Relaxed structures: amorphous Cu51N39Si10

A learned potential made each cell by melting and quenching, and DFT then relaxed it at 0 K.

A cell of the glass, with its volume free (Cu51N39Si10), relaxed in r2SCAN:
100
Lattice="10.5914 0 0 0 10.5914 0 0 0 10.5914" pbc="T T T"
Si 3.869 3.256 0.041
N 2.674 1.942 0.056
Cu 5.909 0.215 0.188
Cu 10.495 10.545 0.231
Cu 1.332 4.741 0.345
N 3.166 4.82 0.297
N 10.093 4.796 0.347
Cu 6.926 5.52 0.571
N 1.59 9.941 0.644
Cu 1.048 8.099 0.751
Cu 8.049 9.208 0.832
N 8.818 0.375 0.891
N 4.31 10.198 0.89
N 5.771 6.877 1.009
N 5.282 2.923 1.072
Cu 5.064 8.542 1.068
Cu 9.974 6.367 1.438
Cu 4.114 6.064 1.567
Cu 1.706 2.6 1.654
Cu 9.713 3.737 1.861
Cu 1.031 10.296 2.363
Cu 9.344 1.225 2.452
Cu 5.688 4.196 2.528
Cu 5.633 1.77 2.565
Cu 7.258 7.077 2.675
N 10.485 7.784 2.688
N 7.912 8.884 2.664
Cu 4.229 10.394 2.772
Cu 1.658 7.128 3.006
N 3.016 5.895 3.154
N 6.889 5.351 3.288
Cu 6.796 10.199 3.393
N 9.358 2.843 3.51
N 1.553 3.256 3.461
Si 9.431 8.943 3.521
N 2.545 10.243 3.503
N 10.227 10.501 3.613
Cu 2.235 1.444 3.778
Si 2.831 4.36 3.928
N 4.434 3.629 4.002
Cu 8.415 4.635 4.023
Cu 10.225 6.376 3.962
Cu 7.748 2.034 4.235
Cu 4.135 6.995 4.17
N 6.093 1.084 4.255
Si 0.131 3.309 4.512
Cu 2.498 9.174 4.944
Cu 4.434 1.932 4.974
N 10.123 4.86 4.962
Cu 6.45 5.935 5.034
Cu 7.147 8.313 5.249
N 9.005 8.676 5.211
N 5.423 7.535 5.414
Cu 0.183 0.155 5.45
N 2.577 4.468 5.653
Cu 5.917 10.569 5.789
Cu 4.438 4.381 5.923
Cu 8.442 10.445 5.928
N 0.429 2.419 5.953
Cu 2.395 2.605 6.267
N 8.279 1.793 6.432
Cu 7.176 3.302 6.356
Cu 10.197 7.968 6.455
N 3.655 1.16 6.588
N 6.123 4.794 6.574
Cu 1.718 5.732 6.633
Cu 9.793 5.288 6.71
N 3.093 8.812 6.668
Si 4.672 8.019 6.879
Si 9.869 1.992 7.196
N 10.333 0.327 7.371
N 5.374 9.577 7.372
Si 3.766 10.277 7.438
N 0.904 7.137 7.466
Cu 7.506 5.497 7.571
Cu 4.544 2.309 7.751
Cu 7.17 1.275 7.889
N 4.592 6.888 8.179
Cu 5 5.056 8.27
Cu 2.151 8.314 8.31
Cu 1.227 0.099 8.389
N 9.189 5.569 8.489
Cu 9.315 9.849 8.494
Cu 6.756 9.367 8.619
N 9.855 2.769 8.815
N 2.978 10.183 8.949
Cu 0.281 6.392 9.144
N 4.931 3.37 9.223
Cu 8.433 7.177 9.202
Cu 3.356 6.209 9.533
Si 9.158 4.215 9.591
N 8.216 8.922 9.625
N 6.887 1.377 9.734
Cu 0.969 2.354 9.721
Cu 5.773 7.137 9.666
N 1.758 7.295 9.837
Cu 8.813 1.443 9.979
Si 6.322 2.932 10.209
N 7.609 4.008 10.264
Si 2.951 0.161 10.574

A cell of the glass, with its volume free (Cu51N39Si10), relaxed in r2SCAN:
100
Lattice="10.6197 0 0 0 10.6197 0 0 0 10.6197" pbc="T T T"
Cu 3.442 9.976 0.036
N 4.34 1.219 0.108
Cu 7.629 2.737 0.35
Cu 8.004 7.423 0.298
Cu 10.12 2.473 0.453
N 8.731 1.11 0.568
Cu 1.147 9.172 0.698
Si 3.645 7.08 0.836
Cu 2.702 1.548 0.989
Cu 5.212 2.623 1.026
N 2.824 5.531 0.991
N 7.088 8.772 1.177
Cu 8.575 9.946 1.203
N 2.91 8.578 1.311
N 0.951 1.883 1.354
N 10.414 6.003 1.503
Cu 5.793 5.19 1.572
Cu 4.895 0.249 1.744
N 6.612 3.579 1.72
N 5.078 6.894 1.798
Cu 10.104 7.834 1.923
N 10.311 9.716 1.914
Cu 3.402 4.141 2.146
Cu 1.011 0.383 2.449
Cu 8.629 1.578 2.44
Cu 1.543 6.329 2.368
Si 6.069 8.189 2.426
Cu 1.008 3.113 2.693
Si 3.243 8.887 2.989
N 4.929 9.415 2.983
Cu 7.437 4.346 3.149
Cu 10.122 5.134 3.184
N 3.741 3.051 3.59
N 2.256 10.135 3.649
Cu 3.013 1.33 3.66
Cu 4.481 6.197 3.699
N 2.734 7.36 3.675
Cu 9.505 9.969 3.687
N 6.835 7.818 3.908
N 9.743 7.997 3.891
N 9.173 1.209 4.188
N 0.893 4.167 4.216
N 8.459 5.456 4.327
Cu 5.385 3.168 4.419
Si 8.296 7.205 4.519
Cu 10.313 2.706 4.609
Cu 6.17 9.495 4.65
Cu 2.789 4.341 4.722
Cu 7.439 1.229 4.991
N 7.032 3.177 5.298
Si 2.736 7.255 5.423
Si 2.086 10.056 5.386
Si 10.441 8.016 5.511
N 2.532 1.099 5.628
N 5.943 0.33 5.746
Si 8.203 4.437 5.722
N 3.857 5.914 5.656
N 0.467 9.605 5.845
Cu 9.508 0.217 5.877
Cu 0.45 5.002 5.895
Cu 4.358 1.165 5.951
N 1.091 6.885 5.961
N 3.167 8.835 5.966
N 8.852 7.64 6.127
N 9.69 3.739 6.261
Cu 5.642 5.758 6.413
Cu 1.998 2.392 6.773
Cu 4.766 9.387 6.814
N 7.39 5.314 7.047
Cu 7.185 10.296 7.036
Cu 6.545 3.214 7.188
Cu 3.463 4.827 7.174
Cu 9.517 2.19 7.261
N 8.843 0.457 7.731
Cu 0.453 9.67 7.725
Cu 0.908 6.433 7.804
Cu 8.59 6.806 7.752
N 5.894 9.508 8.349
N 1.591 2.325 8.531
Cu 7.591 1.557 8.706
Cu 8.067 4.692 8.898
Cu 4.594 8.226 8.88
Cu 0.309 3.546 8.963
N 3.44 4.305 8.965
N 6.869 3.211 9.124
Cu 5.217 3.937 9.199
Cu 2.019 8.384 9.153
Cu 5.172 0.37 9.264
Cu 1.424 0.69 9.381
Cu 3.231 2.451 9.434
Cu 9.96 8.153 9.407
N 0.93 5.488 9.461
Cu 9.369 0.266 9.558
N 8.967 6.514 9.625
N 0.454 9.678 9.569
N 3.396 7.056 9.705
Si 2.596 5.479 9.879
Cu 6.628 9.205 10.039
N 9.431 3.981 10.129
Si 10.137 5.541 10.485

A cell of the glass, with its volume free (Cu51N39Si10), relaxed in r2SCAN:
100
Lattice="10.6511 0 0 0 10.6511 0 0 0 10.6511" pbc="T T T"
Cu 1.145 9.444 0.242
N 9.889 10.109 0.231
N 5.147 1.426 0.294
Cu 3.531 10.47 0.346
Si 8.567 5.536 0.525
Cu 0.788 5.917 0.472
Cu 6.897 8.127 0.598
Si 6.523 0.46 0.692
N 10.425 2.788 0.697
N 2.577 6.046 0.77
N 7.876 1.54 0.892
N 7.05 6.334 0.936
Cu 1.004 1.426 1.17
Cu 3.821 5.011 1.534
Cu 9.396 8.767 1.492
N 2.07 10.587 1.556
Cu 5.12 2.682 1.736
Cu 9.387 0.519 1.793
Cu 2.829 7.357 2.049
N 9.34 5.161 2.07
Cu 0.079 3.838 2.245
Cu 6.168 5.234 2.155
N 6.207 10.405 2.229
Cu 10.261 6.725 2.538
N 0.943 8.209 2.602
Cu 4.775 9.314 2.569
Cu 7.564 2.299 2.738
N 4.796 4.118 2.873
Cu 7.421 9.089 2.877
Si 1.916 9.639 2.996
N 8.973 8.066 3.271
N 9.254 1.518 3.438
Cu 3.014 3.602 3.369
Cu 8.3 4.591 3.435
N 3.288 8.659 3.407
Cu 5.448 0.843 3.577
Cu 0.551 1.718 3.722
N 1.189 3.55 3.804
Cu 10.26 9.284 4.01
Cu 1.377 7.192 4.179
N 1.178 10.579 4.277
Cu 8.379 0.267 4.488
Cu 4.799 5.148 4.466
Cu 4.249 7.647 4.624
Cu 2.822 0.88 4.71
Cu 5.956 2.94 4.795
N 7.212 9.533 4.788
N 7.532 3.846 4.879
N 4.492 1.692 4.973
Cu 8.213 7.954 5.108
Si 0.976 4.235 5.314
Cu 8.8 2.589 5.502
N 0.897 6.021 5.528
Cu 6.925 5.479 5.616
N 5.192 6.477 5.734
Cu 3.626 3.142 5.827
Cu 0.658 0.481 6.093
N 10.081 4.014 6.119
Cu 6.109 9.08 6.138
N 9.19 0.775 6.167
N 8.47 6.451 6.304
Cu 5.271 0.956 6.46
Si 9.996 5.732 6.489
N 2.212 4.163 6.569
Cu 9.381 9.688 6.885
Si 1.859 5.843 7.09
Si 4.87 6.717 7.42
Cu 1.808 2.576 7.666
Cu 9.848 3.024 7.728
N 3.141 6.757 7.746
Cu 7.735 7.692 7.661
N 6.277 0.353 7.849
Cu 8.022 1.051 7.823
N 5.79 8.185 7.842
N 1.132 0.831 7.898
N 0.31 6.022 7.924
Cu 0.9 9.554 8.113
N 9.42 8.373 8.245
N 5.5 5.451 8.417
Cu 2.881 0.366 8.464
Cu 4.219 4.18 8.821
Si 5.748 9.642 8.812
Cu 5.714 1.897 8.943
N 9.216 1.887 9.027
Cu 6.899 4.407 9.007
Si 10.418 7.196 9.056
N 2.615 3.398 9.247
Cu 2.872 8.564 9.174
N 4.137 9.895 9.291
Cu 10.558 0.579 9.431
N 1.096 8.197 9.477
Cu 2.972 6.232 9.647
Cu 8.538 9.369 9.582
Cu 3.64 2.228 10.199
N 6.761 9.752 10.243
Cu 1.178 3.419 10.324
N 8.195 4.123 10.291
Cu 5.703 6.028 10.268
N 9.727 6.563 10.466
Si 8.865 2.598 10.558

A cell of the glass, with its volume free (Cu51N39Si10), relaxed in r2SCAN:
100
Lattice="10.6669 0 0 0 10.6669 0 0 0 10.6669" pbc="T T T"
N 7.57 4.492 0.194
Si 2.421 9.459 0.219
Cu 2.496 2.163 0.312
Cu 7.214 2.622 0.397
N 3.166 0.366 0.515
N 7.919 0.729 0.641
Cu 9.083 5.508 0.571
Cu 4.059 4.872 0.656
N 0.022 6.429 0.745
Cu 1.242 5.051 1.038
N 2.568 3.825 1.119
Cu 9.11 10.031 1.281
N 5.9 8.725 1.428
N 1.496 8.865 1.616
Cu 7.624 8.073 1.76
Cu 6.591 10.465 1.751
Si 0.21 7.663 1.941
Cu 6.648 4.613 2.028
Cu 4.234 0.656 2.069
N 4.953 5.42 2.184
N 9.393 8.449 2.204
Cu 8.833 1.486 2.253
N 7.532 2.961 2.289
Cu 5.073 7.253 2.295
Cu 1.338 10.514 2.615
Cu 2.219 2.918 2.662
Cu 6.225 1.913 3.039
Cu 2.768 8.422 3.002
N 0.459 6.824 3.445
N 1.403 1.425 3.571
Cu 1.777 5.563 3.594
Cu 8.509 3.509 3.796
Cu 4.897 4.471 3.757
N 2.961 4.194 3.956
N 4.291 8.085 3.962
Cu 8.886 8.61 3.985
Cu 5.018 9.799 3.98
Cu 3.135 1.027 4.134
N 5.07 0.98 4.134
N 9.406 1.794 4.07
Cu 9.701 5.898 4.354
Cu 8.69 0.261 4.796
Si 0.292 1.789 4.823
Cu 5.394 6.958 4.866
Cu 0.923 7.701 5.001
N 5.873 3.513 5.168
N 8.639 4.63 5.294
Si 2.501 3.629 5.528
Si 5.116 2.032 5.57
N 0.8 3.253 5.624
Cu 3.663 8.596 5.686
N 8.305 9.248 5.679
N 3.381 2.135 5.818
Cu 7.574 7.529 5.884
Si 7.061 4.434 6.038
Cu 10.379 9.59 6.096
N 0.459 0.712 6.236
N 6.4 6.048 6.18
Cu 6.802 10.353 6.157
Cu 10.167 4.386 6.523
Cu 4.57 5.47 6.603
Cu 2.685 0.531 6.679
N 2.87 4.773 6.758
Cu 1.9 6.381 6.837
N 0.863 8.162 6.837
N 5.885 1.227 6.884
N 3.258 9.484 7.294
Cu 0.977 2.34 7.425
Cu 9.67 0.872 7.496
Cu 10.138 7.014 7.523
N 7.108 3.74 7.639
Cu 8.486 9.096 7.603
Cu 4.784 10.491 7.786
Cu 6.182 6.822 7.884
Si 6.819 2.088 8.09
N 9.668 5.311 8.066
Si 1.995 8.696 8.11
N 8.125 1.106 8.522
Cu 2.597 3.89 8.458
N 2.245 7.055 8.634
Cu 5.468 4.21 8.658
Cu 0.112 4.129 9.011
Cu 8.191 4.766 9.03
Cu 1.247 0.876 9.332
N 1.375 2.74 9.333
N 3.931 4.85 9.446
N 8.439 9.184 9.512
N 1.397 9.635 9.459
N 5.902 2.387 9.57
Cu 3.853 6.751 9.554
N 5.935 7.389 9.609
Cu 10.245 9.324 9.597
N 5.868 10.247 9.604
Si 7.592 0.007 9.717
Cu 0.861 6.601 9.766
Cu 7.949 7.396 9.763
Cu 4.715 1.087 10.224
N 3.698 8.448 10.427
Si 5.347 8.808 10.446
Cu 6.323 5.811 10.522

A cell of the glass, with its volume free (Cu51N39Si10), relaxed in r2SCAN:
100
Lattice="10.6845 0 0 0 10.6845 0 0 0 10.6845" pbc="T T T"
Cu 1.114 1.821 0.046
Cu 10.092 9.504 0.041
Cu 3.855 0.654 0.111
Cu 8.971 2.229 0.06
Cu 2.753 5.344 0.275
N 7.193 7.708 0.324
N 8.968 5.073 0.453
Cu 6.188 9.303 0.607
Cu 5.777 6.591 0.747
Si 10.606 4.512 0.754
N 10.519 2.792 0.921
Cu 4.671 3.9 0.869
Cu 6.571 2.209 1.018
N 4.28 5.672 1.209
N 5.037 10.473 1.478
Cu 7.508 4.559 1.685
Cu 8.471 7.756 1.721
N 2.209 7.964 1.741
Cu 3.617 9.243 1.68
N 0.081 9.883 1.681
Cu 1.19 0.643 2.117
N 6.065 3.476 2.38
N 0.382 4.855 2.459
Si 0.715 8.461 2.461
Cu 9.207 10.464 2.546
Cu 6.533 0.167 2.57
Cu 4.042 0.891 2.607
Cu 3.388 6.653 2.585
Cu 0.113 2.874 2.803
N 10.023 7.42 2.806
N 8.258 5.25 3.232
N 2.441 1.378 3.32
Si 9.886 5.776 3.357
Cu 2.041 4.865 3.549
Cu 7.1 2.352 3.59
Cu 4.629 3.512 3.583
N 7.979 0.578 3.71
Cu 2.099 10.362 4.021
N 1.13 8.825 4.095
Cu 9.592 1.415 4.31
N 3.442 6.076 4.445
Cu 2.353 7.522 4.628
Si 2.05 2.235 4.743
N 0.337 2.602 4.695
N 3.057 3.598 4.656
Cu 10.067 8.647 4.714
Si 8.073 4.932 4.902
Cu 7.289 10.108 4.984
N 9.813 5.431 5.122
Cu 5.162 6.086 5.091
N 7.653 3.275 5.295
N 6.975 6.011 5.695
Cu 4.67 8.573 6.017
N 2.276 1.235 6.142
Cu 10.493 3.802 6.114
Cu 3.194 4.824 6.067
N 9.011 8.097 6.099
N 6.458 8.895 6.139
N 2.872 8.285 6.285
Cu 8.582 1.939 6.403
Cu 6.321 2.669 6.449
Cu 10.412 6.811 6.448
Cu 2.497 10.084 6.364
Si 7.434 7.513 6.487
Cu 0.407 1.145 6.624
Cu 3.936 1.367 6.988
Cu 9.39 9.742 6.957
N 4.039 5.975 7.302
Cu 6.12 10.398 7.302
Cu 6.485 5.045 7.372
Si 2.832 7.194 7.606
N 9.498 0.799 7.723
N 5.596 1.512 7.752
N 1.219 6.581 7.766
N 2.391 4.108 7.859
N 10.208 4.403 7.953
N 7.384 6.967 8.127
Cu 8.819 5.649 8.173
Cu 9.898 2.607 8.344
Cu 2.344 2.38 8.539
Si 1.037 5.021 8.53
Cu 4.12 4.484 8.553
Cu 0.085 7.856 8.566
Cu 0.376 0.35 8.903
N 6.021 4.09 8.92
Cu 8.091 0.195 8.995
N 3.228 8.11 8.986
Cu 4.888 8.92 9.116
Si 5.953 2.373 9.194
N 6.633 9.574 9.197
Cu 2.528 9.816 9.184
Si 7.6 8.132 9.359
N 9.298 8.523 9.427
N 2.255 0.881 9.648
N 7.38 1.746 9.991
Cu 7.542 4.585 9.967
N 1.038 5.066 10.26
Cu 9.403 6.78 10.431
N 4.862 2.273 10.564
Cu 2.589 7.734 10.655

A cell of the glass, with its volume free (Cu51N39Si10), relaxed in r2SCAN:
100
Lattice="10.7517 0 0 0 10.7517 0 0 0 10.7517" pbc="T T T"
N 7.234 2.599 0.033
Cu 4.561 5.868 0.159
Cu 8.087 7.477 0.316
Cu 2.862 3.694 0.366
N 4.588 9.465 0.442
N 10.123 0.569 0.544
Cu 10.054 2.448 0.586
Cu 7.143 4.445 0.567
N 9.98 7.885 0.554
Cu 3.064 8.421 0.617
Cu 6.733 9.676 0.555
N 1.702 7.257 0.915
N 4.747 1.363 1.118
Cu 9.574 4.866 1.164
Si 6.478 1.728 1.293
Cu 0.958 0.524 1.427
N 7.952 5.957 1.378
N 7.23 0.23 1.73
N 4.423 5.949 1.998
Cu 6.225 6.412 1.998
Cu 9.126 0.323 2.095
Cu 1.243 3.102 2.069
N 3.17 3.279 2.214
Cu 0.286 7.821 2.177
N 10.144 3.414 2.259
Cu 5.1 4.237 2.269
Cu 4.931 9.166 2.333
Si 3.686 1.626 2.502
Cu 2.838 6.661 2.549
N 2.419 0.456 2.565
N 6.458 2.821 2.652
Cu 8.367 3.183 2.714
Cu 8.593 6.329 3.082
Cu 2.181 9.437 3.238
N 1.602 7.659 3.555
Cu 2.542 4.334 3.702
Cu 1.212 1.12 3.898
Cu 9.37 8.686 3.95
N 9.107 10.497 3.891
Cu 6.695 7.856 3.975
Cu 7.198 10.34 3.994
N 4.438 1.531 4.067
Cu 10.684 3.615 4.097
N 5.541 9.411 4.058
Si 5.972 2.344 4.248
N 9.84 6.907 4.326
Cu 8.916 1.715 4.696
Si 0.753 6.708 4.725
N 1.17 4.983 4.897
Cu 4.044 10.527 4.898
N 7.079 1.288 5.017
N 10.722 1.925 5.011
N 5.827 3.792 5.143
Cu 6.386 5.573 5.125
Cu 3.283 2.275 5.388
Cu 10.082 10.532 5.488
Cu 8.428 7.032 5.603
Cu 5.07 8.459 5.731
N 6.554 7.281 5.868
Cu 4.361 4.524 6.007
Cu 1.488 9.418 6.149
N 3.421 9.247 6.232
N 1.06 7.377 6.263
Si 1.649 4.558 6.537
Cu 1.046 1.432 6.596
Cu 3.066 7.342 6.572
N 2.146 2.907 6.699
Cu 7.522 1.207 6.79
Cu 6.699 3.636 6.788
N 3.081 5.453 6.961
N 0.152 10.609 7.188
N 9.255 6.964 7.364
Cu 5.628 6.894 7.463
Si 0.186 6.721 7.596
N 0.395 4.962 7.67
Cu 8.444 5.346 7.804
Cu 3.471 10.285 7.777
Cu 10.141 1.125 8.364
Cu 2.743 2.136 8.352
N 7.489 3.895 8.423
Cu 8.017 7.785 8.428
N 8.16 1.101 8.499
Cu 0.55 9.326 8.479
Cu 3.364 4.938 8.868
Cu 6.104 5.022 8.983
N 0.924 7.506 8.978
N 4.731 6.37 9.081
Cu 2.904 7.343 9.091
Cu 7.825 10.167 9.095
N 3.549 0.675 9.239
Si 0.377 4.144 9.232
Si 8.155 2.618 9.344
N 9.952 2.803 9.409
N 2.077 3.65 9.444
N 7.154 8.587 9.824
Cu 5.189 8.112 9.905
N 10.696 5.295 10.402
Si 0.439 6.901 10.528
Si 4.193 0.279 10.682
Cu 10.025 9.638 10.671
